Relaxed structures from a DFT study of an O vacancy near the interface of amorphous ZrO2 on amorphous Al2O3

They can include metastable forms and reference structures, such as a clean host or a free molecule. Learned potentials proposed many of the starting structures, and made any amorphous part.

A periodic cell (Al52O157Zr40, charge +2), relaxed in HSE06:
249
Lattice="11 0 0 0 11 0 0 0 23.5601" pbc="T T T"
Al 3.329 6.88 0.02
O 0.685 4.377 0.073
Al 7.886 5.716 0.192
Zr 0.102 6.438 0.177
O 3.742 4.998 0.33
Zr 1.151 9.327 0.337
O 2.27 0.046 0.489
Zr 4.438 2.612 0.534
O 9.504 3.014 0.547
Zr 4.457 10.191 0.708
Zr 8.032 1.711 0.835
O 7.185 7.206 0.773
O 10.138 8.198 1.081
Zr 8.085 8.906 1.066
O 1.738 7.382 1.158
O 4.427 7.489 1.316
O 6.282 9.931 1.47
O 8.637 10.954 1.483
O 0.871 1.848 1.596
O 7.557 4.911 1.751
O 4.212 1.232 1.872
Zr 5.468 5.813 1.983
O 5.082 3.744 2.133
O 10.372 5.757 2.079
Zr -0.001 3.692 2.178
O 0.963 9.585 2.386
O 3.497 9.858 2.434
O 6.888 1.613 2.579
Zr 2.119 0.497 2.697
O 1.617 4.2 3.043
Zr 3.064 7.938 3.075
Zr 10.78 7.872 3.072
O 8.342 8.918 3.108
O 3.95 6.13 3.373
Zr 7.329 10.763 3.351
O 6.602 6.565 3.506
O 9.503 3.496 3.635
Zr 8.306 5.223 3.594
Zr 5.148 2.406 3.694
O 1.417 6.923 3.764
O 3.306 1.506 4.095
O 9.42 6.896 4.348
O 8.911 0.54 4.358
O 0.976 0.63 4.387
O 6.97 3.859 4.399
Zr 2.574 5.066 4.541
O 6.132 9.609 4.49
O 4.35 3.952 4.709
Zr 7.477 7.943 4.893
O 3.495 8.547 4.93
O 0.013 8.845 4.907
Zr 8.352 2.383 5.127
O 6.39 1.469 5.189
Zr 10.441 10.714 5.535
O 1.802 3.419 5.602
O 7.581 5.933 5.742
O 8.689 9.304 5.812
Zr 2.271 1.395 5.911
Zr 5.713 4.907 5.986
Zr 4.729 9.449 6.145
O 10.144 1.842 6.232
O 1.558 5.978 6.177
Zr 10.803 7.162 6.186
O 4.087 0.421 6.326
O 10.203 5.158 6.301
O 4.123 6.038 6.458
O 6.457 8.319 6.634
O 1.266 10.831 6.748
O 8.013 3.265 6.9
O 4.939 3.309 7.148
Zr 0.784 4.126 7.199
Zr 5.705 1.402 7.408
O 7.752 0.756 7.505
O 1.061 8.119 7.498
Zr 8.529 5.163 7.568
Zr 7.794 9.678 7.597
O 9.906 10.487 7.613
Zr 2.799 6.936 7.748
O 9.428 7.217 7.756
O 1.677 2.326 7.866
O 6.455 5.263 7.92
O 3.732 8.762 7.931
O 5.8 10.357 7.94
Zr 9.476 1.666 8.172
O 10.123 3.732 8.451
Zr 0.72 9.934 8.48
O 1.574 5.424 8.561
O 4.017 1.006 8.932
Zr 5.138 4.211 9.013
O 6.171 2.396 9.191
O 0.027 0.809 9.477
O 4.139 6.042 9.45
O 8.355 9.238 9.479
Zr 4.322 10.049 9.535
O 8.596 5.532 9.593
Zr 2.271 1.794 9.762
O 3.266 3.647 9.753
O 2.203 10.427 9.828
Zr 9.48 7.411 9.934
O 0.05 8.734 10.049
O 8.936 2.187 10.083
O 2.318 7.39 10.222
O 5.77 8.525 10.163
Zr 2.201 5.319 10.485
O 0.887 3.725 10.647
Zr 9.655 4.033 10.603
O 5.822 10.946 10.728
O 5.655 4.052 11.032
Zr 5.608 1.891 11.076
O 10.659 6.08 11.089
Zr 4.507 7.277 11.076
Zr 7.294 9.619 11.198
Zr 10.22 0.843 11.407
O 3.7 1.66 11.455
Zr 1.557 8.946 11.54
O 3.652 9.081 11.496
O 8.468 7.868 11.607
O 1.305 1.425 11.74
O 8.266 0.316 11.901
O 8.31 4.477 12.139
O 10.193 2.703 12.223
Al 6.6 4.869 12.196
O 3.28 5.978 12.247
O 6.206 6.593 12.193
Al 0.898 3.149 12.346
O 10.981 10.129 12.298
Al 2.75 1.219 12.903
O 6.498 2.086 12.893
Al 10.79 6.283 12.859
O 1.155 7.475 13.002
Al 7.583 7.371 13.126
O 0.657 4.759 13.186
O 7.003 9.123 13.194
Al 8.127 1.332 13.475
O 2.109 10.502 13.463
O 2.209 2.889 13.551
O 9.123 6.332 13.695
O 4.295 0.62 13.759
Al 2.757 6.671 13.831
O 9.817 0.766 13.858
O 6.622 4.658 13.959
Al 8.414 4.563 14.092
Al 0.308 10.713 14.066
Al 5.653 1.522 14.355
O 8.626 2.832 14.429
O 3.545 8.224 14.355
Al 3.586 10.067 14.452
O 7.049 0.463 14.721
Al 1.464 4.097 14.781
O 4.358 5.925 14.822
O 6.806 7.389 14.936
Al 6.863 9.689 14.872
O 0.826 1.235 15.118
Al 10.197 2.138 15.061
Al 5.419 4.601 15.188
O 1.827 5.869 15.177
Al 4.973 7.57 15.345
O 10.728 9.726 15.424
O 5.252 2.807 15.53
O 10.777 3.853 15.474
O 5.183 9.563 15.536
O 3.134 10.998 15.933
O 8.378 5.211 15.961
O 8.149 9.227 16.017
Al 8.207 7.317 16.118
Al 2.15 1.442 16.25
O 2.325 3.269 16.158
O 9.973 7.126 16.362
O 9.644 1.312 16.534
Al 10.1 5.151 16.569
Al 9.26 10.522 16.62
Al 10.971 8.554 16.692
O 5.839 4.798 16.947
Al 1.856 6.284 16.88
O 4.849 7.309 17.113
Al 4.313 10.453 17.15
O 1.569 7.984 17.3
Al 5.514 2.712 17.354
O 5.324 0.941 17.619
Al 7.581 4.869 17.625
O 0.496 5.492 17.555
O 7.503 6.895 17.749
Al 8.631 1.861 17.811
O 7.264 2.961 17.783
O 2.974 5.387 17.848
O 8.024 0.205 17.923
Al 2.461 3.509 17.925
O 10.325 9.79 17.865
O 2.496 1.658 17.978
Al 4.673 5.709 17.965
O 9.441 4.356 18.138
O 5.479 9.574 18.222
O 2.921 10.15 18.31
Al 6.024 7.914 18.405
O 4.303 3.52 18.496
Al 6.478 10.942 18.621
Al 2.171 8.693 18.858
O 1.104 3.534 19.137
Al 0.071 5.102 19.251
O 9.374 2.064 19.446
O 5.367 6.464 19.425
Al 2.693 0.555 19.458
O 7.571 5.096 19.485
Al 10.743 10.421 19.467
O 7.326 8.599 19.582
Al 8.045 6.855 19.653
O 0.881 0.756 19.803
Al 8.752 3.841 19.819
O 9.772 6.787 19.771
O 0.715 9.005 19.846
O 3.097 7.803 20.043
O 1.13 6.246 20.103
Al 0.212 2.402 20.212
O 6.539 0.559 20.302
Al 4.072 3.346 20.262
O 3.903 1.635 20.39
Al 0.072 7.559 20.633
O 9.415 10.741 20.573
O 10.276 4.144 20.714
Al 8.207 1.187 20.782
O 3.414 10.35 20.764
O 5.45 4.099 20.949
Al 2.715 6.22 20.884
O 2.916 4.424 21.056
Al 4.874 0.278 21.25
O 7.947 2.964 21.153
Al 5.769 5.942 21.228
O 7.233 6.966 21.318
Al 3.878 8.723 21.386
Al 7.092 8.716 21.358
O 5.516 9.42 21.746
O 4.31 6.82 21.891
O 0.224 2.286 22.031
Al 6.648 3.589 22.078
O 0.131 8.004 22.334
Al 9.477 10.541 22.336
O 8.369 0.888 22.529
O 1.958 6.183 22.546
O 8.324 9.222 22.546
Al 10.262 3.761 22.615
O 6.55 5.146 22.8
Al 2.386 4.382 22.87
O 4.767 0.714 22.95
O 9.431 5.432 22.951
O 3.112 8.784 23.044
O 0.019 10.827 23.067
O 2.627 2.62 23.16
Al 1.177 1.403 23.393
O 6.396 2.576 23.437

A periodic cell (Al52O157Zr40, charge +1, net moment 1 μB), relaxed in HSE06:
249
Lattice="11 0 0 0 11 0 0 0 23.5601" pbc="T T T"
O 0.717 4.429 0.118
Al 7.816 5.684 0.062
Al 3.32 6.99 0.068
Zr 0.091 6.474 0.194
Zr 4.539 2.45 0.444
Zr 1.14 9.377 0.361
O 2.271 0.082 0.528
O 3.75 5.214 0.461
O 9.587 3.038 0.577
O 7.136 7.187 0.656
Zr 4.47 10.118 0.841
Zr 8.124 1.725 0.857
Zr 8.066 8.857 1.044
O 10.111 8.193 1.067
O 1.702 7.451 1.214
O 4.423 7.608 1.373
O 8.627 10.895 1.457
O 0.856 1.868 1.639
O 6.297 9.859 1.558
O 7.525 4.921 1.666
O 4.358 1.082 1.894
Zr 5.419 5.775 1.894
O 5.053 3.673 2.066
O 10.332 5.783 2.102
Zr 0.022 3.732 2.201
O 0.823 9.692 2.376
O 3.386 9.824 2.514
O 6.991 1.603 2.641
Zr 2.079 0.505 2.717
O 1.631 4.231 3.096
Zr 3.063 7.894 3.144
Zr 10.734 7.932 3.072
O 8.421 8.884 3.1
Zr 7.401 10.722 3.341
O 3.967 6.088 3.359
O 6.643 6.61 3.421
Zr 8.296 5.266 3.484
Zr 5.168 2.356 3.622
O 9.503 3.524 3.61
O 1.375 6.982 3.813
O 3.297 1.505 4.071
O 8.959 0.582 4.326
O 6.964 3.889 4.28
O 0.969 0.662 4.426
O 9.424 6.903 4.373
O 6.13 9.6 4.467
Zr 2.653 5.015 4.592
O 4.392 3.883 4.707
Zr 7.473 7.922 4.882
O 10.985 8.879 4.936
O 3.518 8.455 5.016
Zr 8.331 2.423 5.062
O 6.392 1.507 5.228
Zr 10.426 10.738 5.538
O 1.829 3.396 5.648
O 7.548 5.958 5.73
O 8.625 9.405 5.761
Zr 2.305 1.387 5.919
Zr 5.809 4.759 5.986
Zr 10.849 7.143 6.149
Zr 4.767 9.453 6.14
O 1.582 5.941 6.168
O 4.108 0.416 6.318
O 10.058 1.897 6.264
O 10.208 5.156 6.313
O 4.145 5.921 6.441
O 6.477 8.328 6.641
O 7.788 3.421 6.743
O 1.276 10.851 6.768
O 4.889 3.277 7.193
Zr 0.767 4.118 7.214
Zr 5.743 1.418 7.414
Zr 8.51 5.196 7.548
O 1.106 8.094 7.474
O 7.789 0.786 7.586
Zr 7.806 9.69 7.586
O 9.932 10.454 7.607
Zr 2.866 6.894 7.687
O 9.433 7.247 7.716
O 1.61 2.314 7.904
O 3.763 8.736 7.935
O 5.815 10.368 7.931
O 6.436 5.286 7.957
Zr 9.561 1.601 8.226
O 10.051 3.714 8.427
Zr 0.756 9.881 8.467
O 1.57 5.439 8.554
O 4.018 1.01 8.934
Zr 5.117 4.225 9.018
O 6.184 2.42 9.206
O 4.103 6.057 9.445
O 0.025 0.744 9.513
O 8.358 9.239 9.478
Zr 4.33 10.044 9.528
O 8.607 5.552 9.579
Zr 2.278 1.787 9.769
O 3.238 3.651 9.775
O 2.217 10.409 9.82
Zr 9.48 7.426 9.923
O 0.059 8.719 10.048
O 8.967 2.169 10.107
O 5.765 8.52 10.173
O 2.303 7.398 10.297
Zr 2.166 5.335 10.491
O 0.848 3.735 10.636
Zr 9.635 4.043 10.602
O 5.825 10.951 10.713
O 5.617 4.061 11.045
Zr 5.605 1.895 11.076
O 10.65 6.081 11.097
Zr 4.477 7.284 11.091
Zr 7.289 9.617 11.191
Zr 10.205 0.855 11.444
O 3.701 1.643 11.461
O 3.663 9.099 11.505
O 8.465 7.867 11.601
Zr 1.562 8.955 11.561
O 1.301 1.442 11.742
O 8.243 0.326 11.904
O 8.271 4.467 12.128
Al 6.563 4.874 12.207
O 6.192 6.601 12.201
O 10.192 2.728 12.252
Al 0.898 3.167 12.343
O 3.273 5.972 12.265
O 10.967 10.126 12.296
Al 2.74 1.224 12.909
O 6.473 2.09 12.902
Al 10.786 6.287 12.867
O 1.143 7.481 13.026
Al 7.577 7.376 13.122
O 0.685 4.779 13.18
O 7.011 9.133 13.189
O 2.106 10.491 13.435
Al 8.098 1.327 13.483
O 2.219 2.903 13.546
O 9.109 6.316 13.685
O 4.269 0.632 13.783
O 9.8 0.757 13.842
Al 2.736 6.663 13.856
O 6.595 4.66 13.971
Al 8.389 4.557 14.081
Al 0.301 10.695 14.063
O 3.529 8.226 14.347
Al 5.63 1.533 14.371
O 8.608 2.827 14.428
Al 3.571 10.063 14.449
O 7.026 0.469 14.723
Al 1.474 4.087 14.787
O 4.337 5.939 14.819
O 6.811 7.41 14.93
Al 6.864 9.69 14.872
Al 10.194 2.124 15.033
O 0.833 1.231 15.069
Al 5.382 4.609 15.198
O 1.803 5.853 15.22
Al 4.962 7.586 15.337
O 10.78 3.834 15.434
O 10.762 9.71 15.412
O 5.207 2.822 15.531
O 5.175 9.566 15.515
O 3.099 10.957 15.94
O 8.353 5.197 15.958
O 8.154 9.261 16.026
Al 8.217 7.327 16.114
O 2.298 3.248 16.186
Al 2.118 1.41 16.252
O 9.974 7.11 16.353
O 9.671 1.335 16.528
Al 10.057 5.024 16.585
Al 10.942 8.557 16.691
Al 9.205 10.58 16.691
Al 1.759 6.239 16.933
O 5.773 4.831 16.957
O 4.833 7.368 17.103
Al 4.309 10.422 17.147
O 1.517 7.946 17.337
Al 5.419 2.701 17.37
O 5.259 0.937 17.59
Al 7.518 4.773 17.577
O 0.392 5.427 17.64
O 7.502 6.941 17.711
Al 8.709 2.055 17.795
O 7.141 2.925 17.784
O 8.035 0.336 17.927
O 2.943 5.398 17.875
O 10.303 9.799 17.869
O 2.42 1.605 17.981
Al 2.462 3.455 17.968
O 9.347 3.946 17.956
Al 4.639 5.797 17.972
O 5.548 9.611 18.198
O 2.943 10.113 18.321
Al 6.079 7.955 18.384
O 4.223 3.457 18.52
Al 6.478 0.035 18.587
Al 2.173 8.668 18.866
O 1.142 3.521 19.224
Al 0.162 5.09 19.381
O 7.712 5.119 19.354
O 5.405 6.554 19.398
Al 2.688 0.526 19.473
O 9.392 2.023 19.531
Al 10.725 10.409 19.478
Al 8.101 6.856 19.596
O 7.408 8.581 19.572
O 0.875 0.726 19.841
Al 8.719 3.787 19.849
O 9.835 6.749 19.757
O 0.714 8.998 19.841
O 3.101 7.795 20.056
Al 0.207 2.364 20.247
O 1.177 6.247 20.186
O 6.528 0.554 20.297
O 3.885 1.611 20.386
Al 4.121 3.338 20.354
O 9.398 10.689 20.583
O 10.247 4.145 20.711
O 5.551 4.257 20.654
Al 0.093 7.566 20.651
Al 8.19 1.182 20.788
O 3.409 10.338 20.779
Al 2.765 6.234 20.96
O 7.811 2.948 21.115
Al 4.885 0.26 21.25
O 2.983 4.445 21.174
Al 5.784 5.972 21.195
O 7.301 6.918 21.302
Al 7.132 8.685 21.332
Al 3.901 8.724 21.387
O 5.552 9.38 21.662
O 4.334 6.858 21.903
Al 6.401 3.481 22.017
O 0.27 2.33 22.061
O 0.12 8.03 22.343
Al 9.486 10.534 22.344
O 8.439 0.92 22.53
Al 10.304 3.791 22.649
O 1.974 6.238 22.603
O 8.321 9.222 22.552
O 6.437 5.077 22.755
O 9.437 5.436 22.945
O 4.819 0.574 22.984
Al 2.464 4.444 22.988
O 3.114 8.811 23.059
O 0.03 10.858 23.065
O 2.64 2.675 23.297
Al 1.193 1.45 23.438
O 6.553 2.562 23.533

A periodic cell (Al52O157Zr40), relaxed in HSE06:
249
Lattice="11 0 0 0 11 0 0 0 23.5601" pbc="T T T"
Al 3.229 7.152 0.133
O 0.651 4.532 0.189
Zr 10.96 6.581 0.17
Zr 4.615 2.342 0.45
Zr 1.072 9.48 0.414
O 9.601 3.076 0.516
O 7.082 7.27 0.484
O 2.266 0.159 0.592
O 3.681 5.441 0.613
Zr 8.133 1.772 0.814
Zr 4.441 10.051 1.009
O 10.069 8.297 1.075
Zr 8.013 8.915 1.069
O 1.619 7.582 1.302
O 4.354 7.79 1.437
O 8.572 10.934 1.431
O 7.396 5.018 1.598
O 0.817 1.949 1.713
O 6.275 9.856 1.692
Zr 5.331 5.827 1.913
O 4.345 1.071 1.973
O 4.995 3.693 2.02
O 10.186 5.868 2.129
Zr 10.976 3.828 2.185
O 0.731 9.829 2.402
O 6.962 1.639 2.586
O 3.302 9.877 2.662
Zr 2.064 0.599 2.779
O 1.578 4.34 3.103
Zr 10.648 8.051 3.078
O 8.45 8.952 3.115
Zr 2.972 7.946 3.249
Zr 8.262 5.358 3.404
O 3.924 6.158 3.396
O 6.637 6.719 3.378
Zr 7.4 10.8 3.41
Zr 5.177 2.395 3.606
O 9.458 3.609 3.572
O 1.257 7.082 3.918
O 3.298 1.584 4.118
O 9.024 0.702 4.233
O 6.933 3.941 4.221
O 9.387 6.972 4.392
O 0.976 0.736 4.476
O 6.084 9.616 4.472
Zr 2.66 4.999 4.618
O 4.402 3.923 4.702
Zr 7.468 7.975 4.883
Zr 8.338 2.501 5.02
O 10.914 8.964 4.965
O 6.456 1.483 5.143
O 3.47 8.45 5.116
Zr 10.399 10.828 5.54
O 1.821 3.407 5.659
O 7.527 5.999 5.695
O 8.522 9.607 5.696
Zr 2.325 1.413 5.973
Zr 5.836 4.774 5.987
Zr 10.917 7.163 6.084
O 1.622 5.939 6.172
Zr 4.782 9.478 6.159
O 4.133 0.441 6.334
O 10.021 1.937 6.268
O 10.234 5.184 6.297
O 4.173 5.929 6.465
O 7.755 3.492 6.687
O 6.501 8.348 6.654
O 1.278 10.878 6.78
O 4.908 3.288 7.193
Zr 0.769 4.142 7.23
Zr 5.754 1.438 7.458
Zr 8.528 5.259 7.519
O 1.127 8.108 7.451
O 7.787 0.827 7.634
Zr 7.815 9.726 7.586
O 9.928 10.478 7.6
Zr 2.894 6.917 7.691
O 9.432 7.295 7.655
O 1.616 2.331 7.916
O 5.83 10.381 7.931
O 6.459 5.316 7.957
O 3.785 8.753 7.959
Zr 9.572 1.62 8.248
O 10.049 3.732 8.418
O 1.577 5.463 8.547
Zr 0.76 9.891 8.464
O 4.062 1.043 8.959
Zr 5.142 4.259 9.024
O 6.213 2.456 9.208
O 4.124 6.079 9.442
O 0.03 0.751 9.516
O 8.636 5.582 9.546
O 8.382 9.245 9.473
Zr 4.34 10.057 9.547
Zr 2.279 1.798 9.797
O 3.264 3.655 9.754
O 2.227 10.453 9.786
Zr 9.494 7.439 9.912
O 0.081 8.718 10.043
O 8.973 2.179 10.11
O 5.779 8.522 10.175
O 2.316 7.407 10.303
Zr 2.182 5.33 10.483
Zr 9.634 4.058 10.612
O 0.881 3.724 10.651
O 5.859 10.965 10.705
Zr 5.596 1.908 11.063
O 5.624 4.064 11.053
O 10.661 6.062 11.092
Zr 4.486 7.298 11.102
Zr 7.309 9.615 11.189
O 3.673 9.139 11.448
Zr 10.223 0.856 11.457
O 3.696 1.643 11.477
O 8.479 7.851 11.587
Zr 1.571 8.939 11.584
O 1.304 1.44 11.753
O 8.274 0.312 11.91
O 8.277 4.473 12.112
O 10.199 2.739 12.237
O 3.268 5.91 12.196
O 6.194 6.576 12.189
Al 6.56 4.845 12.256
O 10.975 10.108 12.29
Al 0.901 3.18 12.379
Al 2.739 1.215 12.929
O 6.49 2.084 12.87
Al 10.798 6.27 12.866
O 1.152 7.452 13.014
Al 7.581 7.345 13.113
O 0.699 4.78 13.229
O 6.996 9.096 13.152
O 2.114 10.468 13.411
Al 8.133 1.334 13.48
O 2.203 2.873 13.578
O 9.131 6.312 13.68
O 4.253 0.624 13.81
O 9.847 0.758 13.831
Al 2.773 6.561 13.816
O 6.654 4.643 14.015
Al 8.434 4.558 14.127
O 3.565 8.177 14.117
Al 0.325 10.67 14.068
Al 5.641 1.518 14.34
O 8.659 2.821 14.42
Al 3.587 10.005 14.424
O 4.404 5.868 14.634
O 7.043 0.454 14.669
Al 6.868 9.683 14.824
Al 1.523 4.047 14.881
O 6.799 7.328 14.895
O 0.841 1.167 15.123
Al 10.217 2.109 15.094
Al 4.921 7.533 15.169
Al 5.434 4.627 15.277
O 1.97 5.79 15.267
O 5.192 9.48 15.409
O 10.801 9.623 15.393
O 5.255 2.821 15.472
O 10.819 3.815 15.503
O 8.225 9.18 15.84
O 8.442 5.199 15.966
O 3.056 10.764 15.951
Al 8.205 7.308 16.092
O 2.369 3.143 16.21
Al 2.177 1.299 16.263
O 9.975 7.076 16.401
O 9.595 1.206 16.488
Al 10.222 5.167 16.634
Al 9.323 10.41 16.553
Al 0.051 8.45 16.691
O 4.312 7.371 16.825
O 5.864 4.952 17.007
Al 2.224 6.2 17.015
Al 4.352 10.258 17.147
Al 5.514 2.358 17.219
O 1.606 7.88 17.344
O 5.323 0.683 17.36
O 7.241 2.838 17.457
Al 7.608 4.643 17.479
O 0.686 5.459 17.571
Al 8.475 1.64 17.741
O 7.354 7.16 17.672
O 10.386 9.728 17.818
O 8.022 10.951 17.839
O 2.477 1.487 17.977
Al 2.611 3.332 18.005
Al 5.599 7.581 17.976
O 9.556 4.346 18.138
O 3.155 5.173 18.114
O 5.535 9.311 18.186
O 4.446 3.154 18.343
O 2.984 10.02 18.387
Al 4.869 4.907 18.609
Al 2.116 8.62 18.874
Al 6.878 10.189 18.888
O 1.199 3.489 19.194
Al 0.123 4.946 19.236
O 7.537 5.072 19.229
O 9.038 2.039 19.329
O 5.311 6.547 19.341
Al 7.938 6.919 19.45
Al 10.713 10.378 19.443
Al 2.727 0.452 19.456
O 9.651 6.867 19.679
O 7.597 8.813 19.74
O 0.915 0.593 19.837
Al 8.719 3.807 19.785
O 0.658 8.948 19.839
O 1.022 6.175 20.222
O 2.98 7.836 20.168
O 6.617 0.364 20.308
O 5.158 4.402 20.428
O 2.88 1.954 20.524
Al 1.093 2.268 20.453
Al 10.937 7.528 20.599
O 9.43 10.78 20.559
Al 8.186 1.26 20.718
O 3.737 10.497 20.743
O 10.159 4.188 20.76
O 7.657 2.994 21.014
Al 2.586 6.265 21.049
Al 3.929 3.216 21.089
Al 5.645 6.038 21.144
O 7.215 6.892 21.18
Al 7.227 8.611 21.444
Al 3.898 8.745 21.406
Al 5.269 10.995 21.446
O 2.798 4.514 21.475
O 5.618 9.24 21.789
Al 6.259 3.439 21.913
O 4.249 6.905 21.941
O 0.463 2.416 22.123
O 10.977 8.061 22.306
Al 9.494 10.614 22.306
O 8.44 1.006 22.481
Al 10.313 3.847 22.561
O 6.326 5.065 22.59
O 8.353 9.298 22.606
O 1.877 6.391 22.72
O 9.365 5.497 22.962
O 4.981 0.45 23.111
O 3.069 8.926 23.062
O 0.005 10.952 23.101
Al 2.404 4.58 23.235
Al 1.221 1.548 23.546
O 6.569 2.642 23.509
O 2.694 2.802 23.529
Al 7.689 5.709 23.508

A periodic cell (Al52O158Zr40), relaxed in r2SCAN:
250
Lattice="11 0 0 0 11 0 0 0 23.5601" pbc="T T T"
O 0.707 4.496 0.122
Al 3.269 7.128 0.092
Zr 0.034 6.54 0.172
Zr 4.605 2.208 0.394
Zr 1.117 9.462 0.38
O 9.616 3.052 0.517
O 2.307 0.143 0.571
O 3.697 5.404 0.554
O 7.011 7.236 0.585
Zr 8.148 1.727 0.833
O 10.077 8.256 1.043
Zr 8.02 8.892 1.068
Zr 4.486 9.949 1.068
O 1.667 7.541 1.272
O 4.377 7.765 1.408
O 8.622 10.878 1.442
O 7.514 4.995 1.561
O 0.85 1.918 1.666
Zr 5.402 5.76 1.784
O 6.316 9.812 1.786
O 4.348 1.044 1.99
O 5.03 3.639 1.969
O 10.267 5.85 2.107
Zr 0.024 3.786 2.152
O 0.744 9.799 2.385
O 7.002 1.574 2.618
O 3.319 9.84 2.728
Zr 2.098 0.58 2.765
Zr 10.647 8.034 3.048
O 1.637 4.284 3.074
O 8.493 8.885 3.119
O 3.949 6.105 3.333
Zr 2.991 7.883 3.256
Zr 8.305 5.311 3.363
O 6.642 6.646 3.385
Zr 7.447 10.736 3.494
Zr 5.21 2.364 3.556
O 9.519 3.578 3.564
O 1.255 7.042 3.919
O 3.32 1.579 4.113
O 9.114 0.719 4.185
O 6.967 3.89 4.199
O 9.401 6.924 4.388
O 1.006 0.729 4.473
O 6.042 9.514 4.456
Zr 2.694 4.973 4.594
O 4.433 3.888 4.675
Zr 7.457 7.897 4.864
Zr 8.375 2.48 5.004
O 10.901 8.944 4.962
O 6.512 1.4 5.151
O 3.443 8.324 5.182
Zr 10.43 10.818 5.514
O 1.839 3.383 5.65
O 8.448 9.684 5.61
O 7.529 5.956 5.72
Zr 2.371 1.397 5.972
Zr 5.847 4.722 5.964
Zr 10.915 7.123 6.047
Zr 4.785 9.417 6.147
O 1.612 5.897 6.16
O 4.177 0.389 6.278
O 10.055 1.953 6.275
O 10.2 5.155 6.29
O 4.171 5.866 6.457
O 7.714 3.437 6.699
O 6.518 8.287 6.666
O 1.331 10.847 6.78
O 4.86 3.223 7.163
Zr 0.75 4.115 7.206
Zr 5.786 1.4 7.402
O 1.107 8.069 7.443
Zr 8.496 5.232 7.535
O 7.811 0.791 7.645
O 9.376 7.319 7.64
Zr 7.831 9.678 7.562
O 9.948 10.432 7.565
Zr 2.889 6.885 7.663
O 1.572 2.312 7.912
O 5.84 10.346 7.926
O 6.431 5.272 7.973
O 3.766 8.728 7.978
Zr 9.578 1.604 8.244
O 10.011 3.731 8.425
Zr 0.77 9.851 8.442
O 1.545 5.448 8.555
O 3.989 0.998 8.873
Zr 5.08 4.204 8.993
O 6.182 2.413 9.201
O 4.088 6.051 9.426
O 0.021 0.725 9.519
O 8.405 9.29 9.491
Zr 4.324 10.046 9.536
O 8.603 5.585 9.571
Zr 2.254 1.765 9.771
O 3.206 3.641 9.784
O 2.21 10.406 9.837
Zr 9.481 7.451 9.897
O 0.074 8.707 10.041
O 8.952 2.167 10.121
O 5.792 8.503 10.16
O 2.298 7.404 10.313
Zr 2.121 5.339 10.506
O 0.818 3.699 10.617
Zr 9.618 4.054 10.605
O 5.834 10.956 10.684
O 5.589 4.059 11.038
Zr 5.624 1.896 11.09
O 10.671 6.072 11.083
Zr 4.486 7.267 11.077
Zr 7.291 9.615 11.182
O 3.709 1.596 11.443
Zr 10.181 0.849 11.454
O 3.693 9.103 11.506
O 8.473 7.858 11.594
Zr 1.573 8.958 11.571
O 1.295 1.423 11.756
O 8.208 0.348 11.917
O 8.243 4.448 12.127
Al 6.532 4.856 12.219
O 6.193 6.586 12.2
O 10.188 2.725 12.281
Al 0.9 3.155 12.338
O 3.281 5.954 12.262
O 10.941 10.104 12.287
Al 2.744 1.203 12.902
O 6.458 2.099 12.931
Al 10.79 6.283 12.862
O 1.147 7.472 13.035
O 0.716 4.779 13.149
Al 7.576 7.365 13.115
O 6.999 9.12 13.181
O 2.11 10.449 13.405
Al 8.085 1.32 13.505
O 2.253 2.904 13.519
O 9.107 6.301 13.66
O 4.261 0.607 13.785
O 9.784 0.727 13.844
Al 2.743 6.638 13.856
O 6.57 4.626 13.981
Al 0.302 10.669 14.041
Al 8.37 4.543 14.093
O 3.54 8.198 14.331
Al 5.61 1.517 14.388
O 8.603 2.813 14.441
Al 3.573 10.026 14.442
O 7.011 0.454 14.73
Al 1.504 4.07 14.778
O 4.326 5.911 14.818
O 6.799 7.361 14.907
Al 6.861 9.674 14.867
O 0.858 1.218 14.995
Al 10.206 2.11 15.021
Al 5.359 4.577 15.221
O 1.809 5.831 15.219
Al 4.971 7.555 15.334
O 10.803 3.82 15.4
O 10.796 9.671 15.386
O 5.155 2.792 15.54
O 5.18 9.538 15.515
O 8.349 5.189 15.919
O 3.083 10.891 15.938
O 8.182 9.201 15.951
Al 8.218 7.271 16.089
Al 2.122 1.377 16.209
O 2.323 3.226 16.174
O 9.984 7.065 16.308
O 9.713 1.286 16.503
Al 10.074 5.005 16.571
Al 9.213 10.532 16.629
Al 10.952 8.505 16.663
Al 1.794 6.189 16.943
O 5.764 4.811 16.976
O 4.845 7.356 17.101
Al 4.3 10.364 17.165
O 1.542 7.909 17.313
Al 5.386 2.649 17.383
Al 7.544 4.672 17.544
O 5.215 0.888 17.625
O 7.117 2.862 17.638
O 0.395 5.44 17.64
Al 8.671 1.993 17.731
O 7.516 6.923 17.699
O 7.989 0.255 17.78
O 10.27 9.73 17.828
O 2.39 1.545 17.922
O 9.338 3.911 17.865
O 3 5.345 17.87
Al 2.506 3.395 17.983
Al 4.676 5.804 17.998
O 5.574 9.571 18.204
Al 6.123 7.937 18.393
O 2.944 10.07 18.351
Al 6.492 0.004 18.573
O 4.232 3.297 18.6
Al 2.141 8.633 18.85
O 1.163 3.594 19.178
O 7.738 5.034 19.317
Al 2.654 0.512 19.446
O 9.149 1.983 19.431
Al 0.184 5.104 19.398
O 5.406 6.595 19.424
Al 10.665 10.39 19.427
Al 8.116 6.758 19.587
O 7.446 8.475 19.62
O 9.849 6.741 19.742
O 0.832 0.637 19.779
Al 8.801 3.718 19.846
O 0.689 8.994 19.802
O 3.102 7.926 20.125
O 1.226 6.299 20.159
O 6.629 0.529 20.263
O 2.771 2.018 20.447
Al 1.024 2.315 20.412
Al 4.053 3.264 20.495
O 5.498 4.322 20.618
Al 0.086 7.583 20.637
O 9.384 10.65 20.576
O 10.252 4.244 20.729
O 3.725 10.623 20.732
Al 8.247 1.207 20.772
Al 2.775 6.323 21.024
O 7.911 3.005 21.224
Al 5.71 5.968 21.222
O 3.015 4.541 21.314
O 7.332 6.795 21.389
Al 7.199 8.588 21.37
Al 3.966 8.88 21.38
Al 5.228 0.295 21.458
O 5.016 2.177 21.644
O 5.663 9.357 21.665
Al 6.371 3.424 21.924
O 4.333 6.942 21.943
O 0.415 2.405 22.093
O 0.081 8.103 22.318
Al 9.502 10.506 22.328
O 8.417 0.871 22.521
Al 10.297 3.831 22.567
O 1.938 6.347 22.641
O 8.364 9.172 22.573
O 6.258 5.019 22.802
O 9.408 5.496 22.939
O 3.096 8.912 23.028
Al 2.481 4.533 23.085
O 0.033 10.931 23.06
O 5.059 0.291 23.231
O 2.722 2.765 23.429
Al 7.715 5.773 23.434
Al 1.242 1.523 23.488
O 6.574 2.6 23.548
